Relaxed crystal structures

Ta2Se3 (P21/m), relaxed in r2SCAN+rVV10:
{"group": "P2_1/m", "cell": {"a": 6.547, "b": 3.405, "c": 9.221, "beta": 104.1}, "sites": [["Ta", "2e", 0.1129, 0.25, 0.1332], ["Ta", "2e", 0.322, 0.25, 0.5016], ["Se", "2e", 0.5242, 0.25, 0.294], ["Se", "2e", 0.7258, 0.25, 0.013], ["Se", "2e", 0.9711, 0.25, 0.6575]]}

BaTaSe3 (P63/mmc), relaxed in r2SCAN+rVV10:
{"group": "P6_3/mmc", "cell": {"a": 7.178, "c": 5.85}, "sites": [["Ba", "2c", "1/3", "2/3", 0.25], ["Ta", "2a", 0, 0, 0], ["Se", "6h", 0.8265, 0.653, 0.25]]}

RaTaSe3 (P63/mmc), relaxed in r2SCAN+rVV10:
{"group": "P6_3/mmc", "cell": {"a": 7.27, "c": 5.888}, "sites": [["Ra", "2c", "1/3", "2/3", 0.25], ["Ta", "2a", 0, 0, 0], ["Se", "6h", 0.8289, 0.6578, 0.25]]}
